Relaxed structures: P63/mmc Sm(0001) on Fm-3m HfO2(111)

1 cell of Sm(0001) on 1 of HfO2(111), with [1-210] along [10-1]; the film is strained by −1.9% and −1.9% in the plane and +1.3% along its normal. The learned potential PET-MAD placed the film on the substrate, for up to three pairs of terminations. DFT then relaxed up to 6 Å on each side of the interface, with the rest of the substrate held and the rest of the film rigid, and the same atoms of each slab alone.

The interface (Hf7O14Sm4), relaxed in r2SCAN+rVV10:
25
Lattice="3.5624 0 0 -1.7812 3.0851 0 0 0 43.2" pbc="T T F"
O 0.002 2.056 6.612
Hf 1.778 3.079 7.411
O 1.782 1.027 8.144
O 1.781 3.083 9.545
Hf 1.775 1.026 10.287
O 0 2.055 11.015
O 1.781 1.028 12.482
Hf 0 2.057 13.209
O 0 0 13.937
O 0 2.057 15.391
Hf 0 0 16.118
O 1.781 1.028 16.845
O 0 0 18.3
Hf 1.781 1.028 19.027
O 0 2.057 19.754
O 1.782 1.028 21.216
Hf 0 2.057 21.944
O 0 0 22.678
O 0 2.057 24.132
Hf 3.562 0 24.857
O 1.78 1.029 25.634
Sm 1.774 1.033 27.938
Sm -1.661 3.021 31.088
Sm 1.891 0.973 34.023
Sm 0.117 1.993 36.844

The strained slab of P63/mmc Sm(0001) alone (Sm4), relaxed in r2SCAN+rVV10:
4
Lattice="3.5624 0 0 -1.7812 3.0851 0 0 0 21.6" pbc="T T F"
Sm 1.759 1.044 6.436
Sm -1.763 3.083 9.242
Sm 1.813 1.03 12.256
Sm 0.039 2.05 15.077
